Relaxed structures: Cu3Sn with Ag on 6 of 30 Cu sites and Ga on 2 of 10 Sn sites

The cell and atoms relaxed within their starting symmetry. The learned potential PET-MAD chose the sites of any additives.

The crystal (Ag6Cu24Ga2Sn8), relaxed in r2SCAN:
{"group": "Amm2", "cell": {"a": 4.302, "b": 5.586, "c": 49.023}, "sites": [["Ag", "2a", 0, 0, 0.8802], ["Ag", "2b", 0.5, 0, 0.3355], ["Ag", "4d", 0, 0.2459, 0.812], ["Ag", "4e", 0.5, 0.2465, 0.7764], ["Cu", "2a", 0, 0, 0.5716], ["Cu", "2a", 0, 0, 0.6612], ["Cu", "2a", 0, 0, 0.7552], ["Cu", "2a", 0, 0, 0.976], ["Cu", "2b", 0.5, 0, 0.0356], ["Cu", "2b", 0.5, 0, 0.1286], ["Cu", "2b", 0.5, 0, 0.2156], ["Cu", "2b", 0.5, 0, 0.4398], ["Cu", "4d", 0, 0.2307, 0.0212], ["Cu", "4d", 0, 0.2341, 0.4258], ["Cu", "4d", 0, 0.2406, 0.617], ["Cu", "4d", 0, 0.2414, 0.2041], ["Cu", "4e", 0.5, 0.2308, 0.9904], ["Cu", "4e", 0.5, 0.2362, 0.3943], ["Cu", "4e", 0.5, 0.2381, 0.5861], ["Cu", "4e", 0.5, 0.246, 0.1724], ["Ga", "2a", 0, 0, 0.1601], ["Ga", "2b", 0.5, 0, 0.6299], ["Sn", "2a", 0, 0, 0.0709], ["Sn", "2a", 0, 0, 0.2524], ["Sn", "2a", 0, 0, 0.3747], ["Sn", "2a", 0, 0, 0.4744], ["Sn", "2b", 0.5, 0, 0.5373], ["Sn", "2b", 0.5, 0, 0.7203], ["Sn", "2b", 0.5, 0, 0.8405], ["Sn", "2b", 0.5, 0, 0.9408]]}
